Relaxed surfaces of Cd2TeSe (R3m)

Miller indices refer to the conventional cell with roughly a = 4.5 Å, c = 21.9 Å. A slab's termination, or an adsorbate's site, needn't be the most stable one. Unless it was free, the lattice is the bulk crystal's, which may come from another functional.

A (11-20) slab (14 Cd, 7 Se and 7 Te atoms), relaxed in r2SCAN:
28
Lattice="7.7726 0 0 -2.5929 7.3306 0 0 0 27.8479" pbc="T T F"
Te 2.721 0.883 6.799
Se 5.351 4.642 7.23
Cd 3.083 3.477 7.643
Cd -2.213 7.163 7.88
Cd 3.999 0.15 9.196
Te 1.325 4.67 9.407
Cd 6.422 3.72 9.453
Se 6.509 1.018 9.55
Te 2.645 0.971 11.588
Cd 2.74 3.786 11.676
Se 5.246 4.674 11.708
Cd 7.726 0.042 11.757
Cd 3.994 0.133 13.924
Se 6.509 1.019 13.924
Cd 6.418 3.717 13.924
Te 1.321 4.655 13.924
Cd 7.726 0.042 16.091
Se 5.246 4.674 16.14
Cd 2.74 3.786 16.172
Te 2.645 0.971 16.259
Se 6.509 1.018 18.298
Cd 6.422 3.72 18.394
Te 1.325 4.67 18.441
Cd 3.999 0.15 18.652
Cd -2.213 7.163 19.968
Cd 3.083 3.477 20.205
Se 5.351 4.642 20.618
Te 2.721 0.883 21.049

A (01-18) slab (14 Cd, 7 Se and 7 Te atoms), relaxed in r2SCAN with the first 12 atoms held:
28
Lattice="4.4893 0 0 0 12.6958 0 0 0 28.0295" pbc="T T F"
Cd 0 6.35 11.678
Se 2.245 4.84 11.787
Te 2.245 11.162 11.751
Cd 0 0.133 11.864
Cd 2.245 3.175 13.922
Se 0 1.665 14.031
Te 0 7.987 13.995
Cd 2.245 9.654 14.108
Cd 0 0 16.166
Te 2.245 4.812 16.239
Se 2.245 11.186 16.275
Cd 0 6.479 16.351
Te 2.245 4.807 6.983
Se 2.245 10.961 7.235
Cd 0 6.151 7.803
Cd 0 12.143 7.894
Cd 2.245 9.505 9.424
Te 0 1.718 9.521
Cd 2.245 3.449 9.458
Se 0 8.023 9.599
Se 0 8.138 18.403
Te 0 1.612 18.531
Cd 2.245 9.635 18.505
Cd 2.245 3.334 18.679
Cd 0 6.103 20.058
Cd 0 12.191 20.307
Se 2.245 4.963 20.751
Te 2.245 10.793 21.072

A (01-15) slab (10 Cd, 5 Se and 5 Te atoms), relaxed in r2SCAN with the first 8 atoms held:
20
Lattice="4.4893 0 0 2.2446 9.7818 0 0 0 27.7879" pbc="T T F"
Cd 4.489 9.267 11.408
Se 2.245 7.822 11.861
Cd 4.489 3.258 13.015
Te 2.245 1.61 13.288
Cd 2.245 6.691 14.321
Se 4.489 5.246 14.773
Cd 2.245 0.683 15.927
Te 2.245 8.816 16.2
Te 2.245 6.645 7.103
Cd 4.489 8.108 7.609
Se 2.245 0.598 8.889
Cd 4.489 1.928 9.232
Cd 2.245 6.041 9.893
Te 4.489 4.385 10.375
Cd 4.489 4.345 17.406
Se 2.245 2.826 17.451
Cd 2.245 7.775 18.979
Cd 2.245 1.167 19.525
Te 4.489 6.155 19.471
Se 4.489 0.233 20.418
